Relaxed structures: I-42d AgAlSe2(101) on Cmc21 Y3GaO6(110)

3 cells of AgAlSe2(101) on 3 of Y3GaO6(110), with [11-1] along [1-10]; the film is strained by +4.6% and −1.6% in the plane and −1.1% along its normal. The learned potential PET-MAD placed the film on the substrate, for up to three pairs of terminations. DFT then relaxed up to 6 Å on each side of the interface, with the rest of the substrate held and the rest of the film rigid, and the same atoms of each slab alone.

The interface (24 Ag, 24 Al, 18 Ga, 108 O, 48 Se and 54 Y atoms), relaxed in r2SCAN+rVV10:
276
Lattice="0 7.0733 0 -16.1875 0 0 0 0 53.76" pbc="T T F"
O -14.675 6.769 6.674
O -9.279 6.769 6.674
O -3.883 6.769 6.674
O -14.815 2.819 6.916
O -9.419 2.819 6.916
O -4.023 2.819 6.916
Y -13.932 4.748 6.954
Y -8.536 4.748 6.954
Y -3.14 4.748 6.954
Ga -13.982 1.254 7.405
Ga -8.586 1.254 7.405
Ga -3.191 1.254 7.405
O -12.195 1.378 7.736
O -6.8 1.378 7.736
O -1.404 1.378 7.736
O -12.258 4.736 8.219
O -6.862 4.736 8.219
O -1.466 4.736 8.219
Y -11.012 6.663 8.33
Y -5.616 6.663 8.33
Y -0.22 6.663 8.33
O -15.011 4.93 8.777
O -9.615 4.93 8.777
O -4.22 4.93 8.777
Y -10.835 3.001 8.864
Y -5.439 3.001 8.864
Y -0.043 3.001 8.864
O -14.919 1.089 9.095
O -9.523 1.089 9.095
O -4.128 1.089 9.095
O -12.194 6.801 10.227
O -6.798 6.801 10.227
O -1.402 6.801 10.227
Y -13.498 4.803 10.391
Y -8.102 4.803 10.391
Y -2.706 4.803 10.391
O -12.27 2.923 10.601
O -6.875 2.923 10.601
O -1.479 2.923 10.601
O -14.973 3.186 10.9
O -9.578 3.186 10.9
O -4.182 3.186 10.9
Y -13.752 1.34 11.001
Y -8.356 1.34 11.001
Y -2.96 1.34 11.001
O -14.792 6.394 11.616
O -9.396 6.394 11.616
O -4 6.394 11.616
Ga -11.21 6.576 11.778
Ga -5.814 6.576 11.778
Ga -0.419 6.576 11.778
O -12.179 5.096 12.382
O -6.783 5.096 12.382
O -1.387 5.096 12.382
Y -11.042 3.146 12.505
Y -5.646 3.146 12.505
Y -0.25 3.146 12.505
O -11.987 0.837 12.842
O -6.591 0.837 12.842
O -1.195 0.837 12.842
O -14.685 1.512 13.38
O -9.289 1.512 13.38
O -3.893 1.512 13.38
Y -13.74 6.276 13.716
Y -8.344 6.276 13.716
Y -2.948 6.276 13.716
O -14.877 4.327 13.84
O -9.481 4.327 13.84
O -4.085 4.327 13.84
Ga -13.908 2.847 14.444
Ga -8.512 2.847 14.444
Ga -3.117 2.847 14.444
O -12.088 3.04 14.598
O -6.692 3.04 14.598
O -1.296 3.04 14.598
Y -11.042 1.023 15.168
Y -5.646 1.023 15.168
Y -0.25 1.023 15.168
O -12.27 6.235 15.336
O -6.874 6.235 15.336
O -1.478 6.235 15.336
O -14.968 6.527 15.569
O -9.572 6.527 15.569
O -4.176 6.527 15.569
Y -10.792 4.613 15.852
Y -5.396 4.613 15.852
Y 0 4.613 15.852
O -14.877 2.587 16.022
O -9.481 2.587 16.022
O -4.085 2.587 16.022
O -12.179 1.337 17.096
O -6.783 1.337 17.096
O -1.387 1.337 17.096
Y -13.489 6.385 17.265
Y -8.094 6.385 17.265
Y -2.698 6.385 17.265
O -12.27 4.471 17.549
O -6.874 4.471 17.549
O -1.478 4.471 17.549
O -14.968 4.762 17.781
O -9.572 4.762 17.781
O -4.176 4.762 17.781
Y -13.74 2.901 17.95
Y -8.344 2.901 17.95
Y -2.948 2.901 17.95
O -14.786 0.884 18.52
O -9.39 0.884 18.52
O -3.994 0.884 18.52
Ga -11.21 1.077 18.674
Ga -5.814 1.077 18.674
Ga -0.419 1.077 18.674
O -12.179 6.67 19.277
O -6.783 6.67 19.277
O -1.387 6.67 19.277
Y -11.042 4.721 19.401
Y -5.646 4.721 19.401
Y -0.25 4.721 19.401
O -11.987 2.412 19.738
O -6.591 2.412 19.738
O -1.195 2.412 19.738
O -14.685 3.087 20.276
O -9.289 3.087 20.276
O -3.893 3.087 20.276
Y -13.74 0.778 20.612
Y -8.344 0.778 20.612
Y -2.948 0.778 20.612
O -14.877 5.902 20.736
O -9.481 5.902 20.736
O -4.085 5.902 20.736
Ga -13.902 4.438 21.322
Ga -8.515 4.423 21.305
Ga -3.109 4.427 21.303
O -12.085 4.587 21.529
O -6.705 4.628 21.487
O -1.296 4.607 21.544
Y -11.033 2.567 22.117
Y -5.661 2.624 22.09
Y -0.215 2.577 22.088
O -12.275 0.719 22.201
O -1.487 0.748 22.246
O -6.877 0.775 22.262
O -14.977 0.941 22.477
O -9.561 1.004 22.471
O -4.183 1.045 22.466
Y -10.78 6.196 22.736
Y -5.427 6.202 22.746
Y -0.008 6.17 22.816
O -14.835 4.229 22.911
O -9.48 4.163 22.874
O -4.075 4.202 22.874
O -1.399 2.875 24.002
O -6.722 3.017 24.033
Y -13.52 0.842 24.148
O -12.148 2.685 24.106
Y -2.802 1.005 24.163
Y -8.07 0.893 24.251
O -6.876 6.007 24.448
O -12.271 6.116 24.429
O -1.509 6.231 24.514
Y -8.332 4.358 24.746
Y -2.91 4.498 24.723
O -9.562 6.266 24.692
O -4.205 6.373 24.681
Y -13.604 4.361 24.856
O -14.8 2.409 25.002
O -15.016 6.207 24.967
O -9.398 2.407 25.296
O -3.978 2.679 25.359
Ga -0.287 2.621 25.488
Ga -11.138 2.611 25.71
Ga -5.769 2.781 25.678
O -6.553 1.203 25.965
O -11.658 4.25 26.268
Y -10.971 6.217 26.255
Y -5.67 6.413 26.256
Y -0.465 6.287 26.406
O -12.067 1.093 26.542
O -0.981 4.003 26.503
O -1.28 1.413 26.571
O -6.64 4.212 26.687
Al -1.898 2.815 27.645
Se -3.199 5.141 27.642
Se -14.034 3.155 27.759
Se -8.427 6.712 27.797
Al -12.956 1.14 28.095
Al -7.431 4.521 28.257
Se -4.129 1.501 28.408
Se -9.494 3.384 28.582
Se -14.855 6.598 28.691
Al -9.228 1.192 29.461
Al -3.967 6.438 29.452
Al -14.897 4.27 29.564
Se -11.457 0.316 29.801
Se -0.827 3.143 29.838
Se -5.937 5.096 30.035
Ag -5.405 2.499 30.438
Ag -10.851 4.737 30.426
Ag -0.181 0.709 30.59
Se -13.311 3.98 31.319
Se -2.445 6.432 31.293
Se -7.813 1.531 31.354
Ag -12.682 1.448 31.922
Ag -7.321 6.132 32.013
Ag -2.008 3.951 32.081
Se -14.851 0.148 32.763
Se -4.059 2.506 32.763
Se -9.455 4.864 32.763
Al -3.511 0.215 33.243
Al -8.907 2.573 33.243
Al -14.303 4.931 33.243
Se -10.855 1.278 33.876
Se -0.063 3.636 33.876
Se -5.459 5.993 33.876
Al -15.966 1.327 34.524
Al -5.174 3.685 34.524
Al -10.57 6.043 34.524
Se -1.87 0.209 34.992
Se -7.266 2.567 34.992
Se -12.662 4.924 34.992
Ag -6.875 0.068 35.816
Ag -12.271 2.426 35.816
Ag -1.479 4.783 35.816
Se -14.562 1.241 36.466
Se -3.771 3.599 36.466
Se -9.166 5.956 36.466
Ag -3.152 1.106 37.145
Ag -8.547 3.464 37.145
Ag -13.943 5.822 37.145
Se -10.707 2.13 37.944
Se -16.102 4.487 37.944
Se -5.311 6.845 37.944
Al -15.554 2.197 38.425
Al -4.762 4.554 38.425
Al -10.158 6.912 38.425
Se -1.315 0.901 39.058
Se -6.711 3.259 39.058
Se -12.107 5.617 39.058
Al -6.426 0.951 39.706
Al -11.822 3.308 39.706
Al -1.03 5.666 39.706
Se -13.913 2.19 40.174
Se -3.121 4.548 40.174
Se -8.517 6.906 40.174
Ag -2.73 2.049 40.997
Ag -8.126 4.407 40.997
Ag -13.522 6.765 40.997
Se -5.022 0.864 41.647
Se -10.418 3.222 41.647
Se -15.814 5.58 41.647
Ag -9.799 0.73 42.326
Ag -15.195 3.087 42.326
Ag -4.403 5.445 42.326
Se -1.154 1.8 43.116
Se -6.55 4.158 43.116
Se -11.945 6.516 43.116
Al -5.96 1.884 43.6
Al -11.356 4.242 43.6
Al -0.564 6.599 43.6
Se -7.91 0.572 44.193
Se -13.306 2.929 44.193
Se -2.514 5.287 44.193
Al -12.948 0.644 44.972
Al -2.156 3.002 44.972
Al -7.552 5.36 44.972
Se -4.243 1.72 45.292
Se -9.639 4.078 45.292
Se -15.035 6.436 45.292
Ag -9.846 1.381 45.716
Ag -15.242 3.739 45.716
Ag -4.45 6.096 45.716
Ag -0.059 1.132 46.525
Ag -5.454 3.49 46.525
Ag -10.85 5.847 46.525
Se -11.967 0.885 47.096
Se -1.175 3.243 47.096
Se -6.571 5.6 47.096

The strained slab of I-42d AgAlSe2(101) alone (24 Ag, 24 Al and 48 Se atoms), relaxed in r2SCAN+rVV10:
96
Lattice="0 7.0733 0 -16.1875 0 0 0 0 33.6" pbc="T T F"
Se -8.244 0.357 7.072
Se -13.64 2.716 7.072
Se -2.848 5.073 7.072
Se -4.313 1.497 7.907
Se -9.709 3.855 7.907
Se -15.105 6.213 7.907
Al -13.393 0.728 8.21
Al -2.602 3.086 8.21
Al -7.997 5.444 8.21
Al -9.309 1.629 8.735
Al -14.705 3.987 8.735
Al -3.913 6.345 8.735
Se -11.369 0.377 9.342
Se -0.577 2.735 9.342
Se -5.973 5.092 9.343
Ag -0.156 0.17 9.996
Ag -5.551 2.528 9.996
Ag -10.947 4.886 9.996
Se -7.939 1.601 10.727
Se -13.335 3.959 10.727
Se -2.543 6.316 10.727
Ag -12.691 1.465 11.356
Ag -1.899 3.823 11.356
Ag -7.295 6.181 11.356
Se -14.844 0.165 12.194
Se -4.052 2.523 12.194
Se -9.448 4.881 12.194
Al -3.504 0.232 12.675
Al -8.9 2.59 12.675
Al -14.296 4.948 12.675
Se -10.848 1.295 13.308
Se -0.056 3.653 13.308
Se -5.452 6.01 13.308
Al -15.959 1.344 13.956
Al -5.167 3.702 13.956
Al -10.563 6.06 13.956
Se -1.863 0.226 14.424
Se -7.259 2.584 14.424
Se -12.655 4.941 14.424
Ag -6.868 0.085 15.248
Ag -12.264 2.443 15.248
Ag -1.472 4.8 15.248
Se -14.555 1.258 15.897
Se -3.764 3.616 15.897
Se -9.159 5.973 15.897
Ag -3.145 1.123 16.576
Ag -8.541 3.481 16.576
Ag -13.937 5.839 16.576
Se -10.7 2.147 17.376
Se -16.096 4.504 17.376
Se -5.304 6.862 17.376
Al -15.547 2.214 17.856
Al -4.755 4.571 17.856
Al -10.151 6.929 17.856
Se -1.308 0.918 18.489
Se -6.704 3.276 18.489
Se -12.1 5.634 18.489
Al -6.419 0.968 19.137
Al -11.815 3.325 19.137
Al -1.023 5.683 19.137
Se -13.906 2.207 19.605
Se -3.114 4.565 19.605
Se -8.51 6.923 19.605
Ag -2.723 2.066 20.429
Ag -8.119 4.424 20.429
Ag -13.515 6.782 20.429
Se -5.015 0.881 21.078
Se -10.411 3.239 21.078
Se -15.807 5.597 21.078
Ag -9.792 0.747 21.757
Ag -15.188 3.104 21.757
Ag -4.396 5.462 21.757
Se -1.147 1.817 22.548
Se -6.543 4.175 22.548
Se -11.938 6.533 22.548
Al -5.953 1.901 23.032
Al -11.349 4.258 23.032
Al -0.557 6.616 23.032
Se -7.903 0.589 23.625
Se -13.299 2.946 23.625
Se -2.507 5.304 23.625
Al -12.941 0.661 24.404
Al -2.15 3.019 24.404
Al -7.545 5.377 24.404
Se -4.236 1.737 24.724
Se -9.632 4.095 24.724
Se -15.028 6.453 24.724
Ag -9.839 1.398 25.148
Ag -15.235 3.756 25.148
Ag -4.444 6.113 25.148
Ag -0.052 1.149 25.957
Ag -5.447 3.507 25.957
Ag -10.843 5.864 25.957
Se -11.96 0.902 26.528
Se -1.169 3.259 26.528
Se -6.564 5.617 26.528

The interface (24 Ag, 24 Al, 18 Ga, 108 O, 48 Se and 54 Y atoms), relaxed in r2SCAN+rVV10:
276
Lattice="0 7.0733 0 -16.1875 0 0 0 0 53.76" pbc="T T F"
O -14.675 6.769 6.59
O -9.279 6.769 6.59
O -3.883 6.769 6.59
O -14.815 2.819 6.833
O -9.419 2.819 6.833
O -4.023 2.819 6.833
Y -13.932 4.748 6.871
Y -8.536 4.748 6.871
Y -3.14 4.748 6.871
Ga -13.982 1.254 7.322
Ga -8.586 1.254 7.322
Ga -3.191 1.254 7.322
O -12.195 1.378 7.652
O -6.8 1.378 7.652
O -1.404 1.378 7.652
O -12.258 4.736 8.136
O -6.862 4.736 8.136
O -1.466 4.736 8.136
Y -11.012 6.663 8.247
Y -5.616 6.663 8.247
Y -0.22 6.663 8.247
O -15.011 4.93 8.694
O -9.615 4.93 8.694
O -4.22 4.93 8.694
Y -10.835 3.001 8.78
Y -5.439 3.001 8.78
Y -0.043 3.001 8.78
O -14.919 1.089 9.011
O -9.523 1.089 9.011
O -4.128 1.089 9.011
O -12.194 6.801 10.144
O -6.798 6.801 10.144
O -1.402 6.801 10.144
Y -13.498 4.803 10.308
Y -8.102 4.803 10.308
Y -2.706 4.803 10.308
O -12.27 2.923 10.517
O -6.875 2.923 10.517
O -1.479 2.923 10.517
O -14.973 3.186 10.817
O -9.578 3.186 10.817
O -4.182 3.186 10.817
Y -13.752 1.34 10.918
Y -8.356 1.34 10.918
Y -2.96 1.34 10.918
O -14.792 6.394 11.533
O -9.396 6.394 11.533
O -4 6.394 11.533
Ga -11.21 6.576 11.694
Ga -5.814 6.576 11.694
Ga -0.419 6.576 11.694
O -12.179 5.096 12.298
O -6.783 5.096 12.298
O -1.387 5.096 12.298
Y -11.042 3.146 12.422
Y -5.646 3.146 12.422
Y -0.25 3.146 12.422
O -11.987 0.837 12.758
O -6.591 0.837 12.758
O -1.195 0.837 12.758
O -14.685 1.512 13.297
O -9.289 1.512 13.297
O -3.893 1.512 13.297
Y -13.74 6.276 13.633
Y -8.344 6.276 13.633
Y -2.948 6.276 13.633
O -14.877 4.327 13.757
O -9.481 4.327 13.757
O -4.085 4.327 13.757
Ga -13.908 2.847 14.361
Ga -8.512 2.847 14.361
Ga -3.117 2.847 14.361
O -12.088 3.04 14.515
O -6.692 3.04 14.515
O -1.296 3.04 14.515
Y -11.042 1.023 15.085
Y -5.646 1.023 15.085
Y -0.25 1.023 15.085
O -12.27 6.235 15.253
O -6.874 6.235 15.253
O -1.478 6.235 15.253
O -14.968 6.527 15.485
O -9.572 6.527 15.485
O -4.176 6.527 15.485
Y -10.792 4.613 15.769
Y -5.396 4.613 15.769
Y 0 4.613 15.769
O -14.877 2.587 15.939
O -9.481 2.587 15.939
O -4.085 2.587 15.939
O -12.179 1.337 17.012
O -6.783 1.337 17.012
O -1.387 1.337 17.012
Y -13.489 6.385 17.182
Y -8.094 6.385 17.182
Y -2.698 6.385 17.182
O -12.27 4.471 17.466
O -6.874 4.471 17.466
O -1.478 4.471 17.466
O -14.968 4.762 17.698
O -9.572 4.762 17.698
O -4.176 4.762 17.698
Y -13.74 2.901 17.866
Y -8.344 2.901 17.866
Y -2.948 2.901 17.866
O -14.786 0.884 18.436
O -9.39 0.884 18.436
O -3.994 0.884 18.436
Ga -11.21 1.077 18.59
Ga -5.814 1.077 18.59
Ga -0.419 1.077 18.59
O -12.179 6.67 19.194
O -6.783 6.67 19.194
O -1.387 6.67 19.194
Y -11.042 4.721 19.318
Y -5.646 4.721 19.318
Y -0.25 4.721 19.318
O -11.987 2.412 19.654
O -6.591 2.412 19.654
O -1.195 2.412 19.654
O -14.685 3.087 20.193
O -9.289 3.087 20.193
O -3.893 3.087 20.193
Y -13.74 0.778 20.529
Y -8.344 0.778 20.529
Y -2.948 0.778 20.529
O -14.877 5.902 20.653
O -9.481 5.902 20.653
O -4.085 5.902 20.653
Ga -13.901 4.435 21.218
Ga -8.509 4.427 21.229
Ga -3.12 4.421 21.252
O -12.088 4.604 21.417
O -6.696 4.614 21.407
O -1.305 4.615 21.417
Y -11.035 2.581 22.019
Y -5.655 2.591 21.977
Y -0.242 2.585 21.998
O -12.269 0.729 22.146
O -6.881 0.758 22.129
O -1.479 0.731 22.152
O -14.97 0.976 22.414
O -9.569 0.993 22.422
O -4.176 1.03 22.392
Y -5.415 6.209 22.644
Y -10.786 6.181 22.663
Y -0.017 6.18 22.691
O -14.9 4.218 22.77
O -9.465 4.197 22.801
O -4.082 4.173 22.828
O -6.781 2.848 23.905
O -12.207 2.852 23.912
O -1.448 2.912 23.872
Y -13.506 0.886 24.134
Y -2.718 0.921 24.104
Y -8.132 0.932 24.158
O -12.293 6.015 24.29
O -6.925 6.11 24.274
O -1.501 6.093 24.369
O -4.2 6.322 24.631
Y -13.74 4.356 24.657
Y -8.272 4.381 24.697
Y -2.915 4.424 24.728
O -9.58 6.253 24.786
O -14.979 6.263 24.852
O -14.862 2.491 25.067
O -9.482 2.561 25.212
O -3.994 2.518 25.401
Ga -11.256 2.685 25.55
Ga -5.816 2.66 25.528
Ga -0.425 2.655 25.454
O -11.999 1.069 26.039
O -6.685 1.164 26.125
O -1.364 1.194 26.065
Y -11.181 6.157 26.14
Y -5.722 6.326 26.11
O -6.415 4.255 26.242
O -1.042 4.171 26.344
Y -0.4 6.336 26.262
O -12.152 4.139 26.392
Ag -3.384 1.656 27.554
Se -3.315 6.117 27.842
Se -14.811 1.67 27.948
Se -9.307 4.361 27.971
Ag -12.386 1.28 28.344
Ag -1.25 3.322 28.363
Ag -6.91 3.61 28.401
Ag -13.443 3.978 28.433
Ag -8.184 6.229 29.281
Se -15.644 5.515 29.449
Se -4.712 3.091 29.512
Se -10.252 0.927 29.594
Al -4.152 5.442 29.903
Al -15.253 0.776 30.038
Al -9.832 3.308 30.017
Se -1.094 2.055 30.613
Se -11.865 4.5 30.591
Se -6.114 6.786 30.593
Al -6.009 2.047 31.229
Al -0.601 4.341 31.222
Al -11.509 6.788 31.288
Se -8.127 3.141 31.743
Se -13.585 0.822 31.787
Se -2.67 5.459 31.769
Ag -7.709 5.681 32.458
Ag -2.399 0.863 32.602
Ag -13.145 3.308 32.553
Se -4.652 2.053 33.203
Se -15.444 4.41 33.203
Se -10.048 6.768 33.203
Ag -9.429 2.187 33.882
Ag -4.033 4.545 33.882
Ag -14.825 6.903 33.882
Se -0.796 1.164 34.682
Se -11.588 3.522 34.682
Se -6.192 5.879 34.682
Al -5.644 1.097 35.162
Al -0.248 3.455 35.162
Al -11.04 5.812 35.162
Se -12.988 0.034 35.795
Se -7.592 2.392 35.795
Se -2.196 4.75 35.795
Al -12.703 2.343 36.443
Al -7.307 4.701 36.443
Al -1.911 7.058 36.443
Se -4.003 1.103 36.911
Se -14.795 3.461 36.911
Se -9.399 5.819 36.911
Ag -9.008 1.244 37.735
Ag -3.612 3.602 37.735
Ag -14.404 5.96 37.735
Se -0.508 0.071 38.384
Se -11.3 2.429 38.384
Se -5.904 4.787 38.384
Ag -5.285 0.206 39.063
Ag -16.077 2.564 39.063
Ag -10.681 4.922 39.063
Se -7.444 1.54 39.863
Se -2.048 3.898 39.863
Se -12.84 6.256 39.863
Al -12.291 1.473 40.343
Al -6.896 3.831 40.343
Al -1.5 6.189 40.343
Se -3.448 0.411 40.976
Se -14.24 2.769 40.976
Se -8.844 5.126 40.976
Al -8.559 0.361 41.624
Al -3.163 2.719 41.624
Al -13.955 5.077 41.624
Se -10.65 1.48 42.092
Se -5.254 3.838 42.092
Se -16.046 6.195 42.092
Ag -15.675 1.614 42.933
Ag -10.279 3.972 42.933
Ag -4.883 6.33 42.933
Se -7.165 0.428 43.565
Se -1.77 2.786 43.565
Se -12.561 5.143 43.565
Ag -11.653 0.483 44.346
Ag -6.257 2.841 44.346
Ag -0.861 5.199 44.346
Se -13.929 1.768 44.917
Se -8.533 4.126 44.917
Se -3.137 6.484 44.917
Al -2.684 1.756 45.55
Al -13.475 4.113 45.55
Al -8.079 6.471 45.55
Al -15.552 0.511 46.063
Al -10.156 2.869 46.063
Al -4.761 5.226 46.063
Se -10.021 0.548 46.409
Se -4.626 2.906 46.409
Se -15.417 5.263 46.409
Se -1.007 1.67 47.197
Se -11.799 4.027 47.197
Se -6.403 6.385 47.197

The strained slab of I-42d AgAlSe2(101) alone (24 Ag, 24 Al and 48 Se atoms), relaxed in r2SCAN+rVV10:
96
Lattice="0 7.0733 0 -16.1875 0 0 0 0 33.6" pbc="T T F"
Se -14.662 1.751 7.09
Se -9.266 4.106 7.091
Se -3.87 6.466 7.09
Ag -12.331 1.194 7.644
Ag -6.936 3.549 7.645
Ag -1.54 5.908 7.644
Ag -2.845 1.322 8.457
Ag -13.638 3.682 8.456
Ag -8.242 6.038 8.456
Se -10.204 0.834 8.859
Se -4.808 3.192 8.861
Se -15.6 5.55 8.86
Al -15.137 0.86 9.207
Al -9.742 3.216 9.208
Al -4.346 5.574 9.207
Se -0.916 2.102 9.97
Se -11.707 4.461 9.969
Se -6.312 6.817 9.968
Al -6.058 2.068 10.586
Al -0.662 4.426 10.586
Al -11.454 6.784 10.586
Se -13.558 0.785 11.054
Se -8.161 3.143 11.055
Se -2.766 5.5 11.054
Ag -2.356 0.914 11.853
Ag -13.147 3.273 11.853
Ag -7.751 5.631 11.853
Se -4.648 2.062 12.524
Se -15.44 4.42 12.524
Se -10.044 6.778 12.524
Ag -9.425 2.197 13.203
Ag -4.029 4.555 13.203
Ag -14.821 6.912 13.203
Se -0.793 1.173 14.003
Se -11.584 3.531 14.003
Se -6.189 5.889 14.003
Al -5.64 1.107 14.483
Al -0.244 3.464 14.483
Al -11.036 5.822 14.483
Se -12.984 0.044 15.116
Se -7.588 2.402 15.116
Se -2.193 4.76 15.116
Al -12.699 2.352 15.764
Al -7.303 4.71 15.764
Al -1.908 7.068 15.764
Se -3.999 1.113 16.232
Se -14.791 3.471 16.232
Se -9.395 5.828 16.232
Ag -9.004 1.254 17.056
Ag -3.608 3.612 17.056
Ag -14.4 5.969 17.056
Se -0.504 0.081 17.706
Se -11.296 2.439 17.706
Se -5.9 4.796 17.706
Ag -5.281 0.216 18.384
Ag -16.073 2.573 18.384
Ag -10.677 4.931 18.384
Se -7.44 1.55 19.184
Se -2.044 3.908 19.184
Se -12.836 6.265 19.184
Al -12.288 1.483 19.665
Al -6.892 3.841 19.665
Al -1.496 6.198 19.665
Se -3.444 0.42 20.298
Se -14.236 2.778 20.298
Se -8.84 5.136 20.298
Al -8.555 0.371 20.945
Al -3.159 2.729 20.945
Al -13.951 5.087 20.945
Se -10.646 1.489 21.414
Se -5.25 3.847 21.414
Se -16.042 6.205 21.414
Ag -15.671 1.624 22.254
Ag -10.275 3.981 22.254
Ag -4.879 6.339 22.254
Se -7.162 0.437 22.887
Se -1.766 2.795 22.887
Se -12.557 5.153 22.887
Ag -11.649 0.493 23.668
Ag -6.253 2.85 23.668
Ag -0.857 5.208 23.668
Se -13.925 1.778 24.238
Se -8.529 4.136 24.238
Se -3.133 6.493 24.238
Al -2.68 1.765 24.872
Al -13.471 4.123 24.872
Al -8.076 6.481 24.872
Al -15.548 0.52 25.385
Al -10.152 2.878 25.385
Al -4.757 5.236 25.385
Se -10.018 0.557 25.73
Se -4.622 2.915 25.73
Se -15.413 5.273 25.73
Se -1.003 1.679 26.519
Se -11.795 4.037 26.519
Se -6.399 6.395 26.519
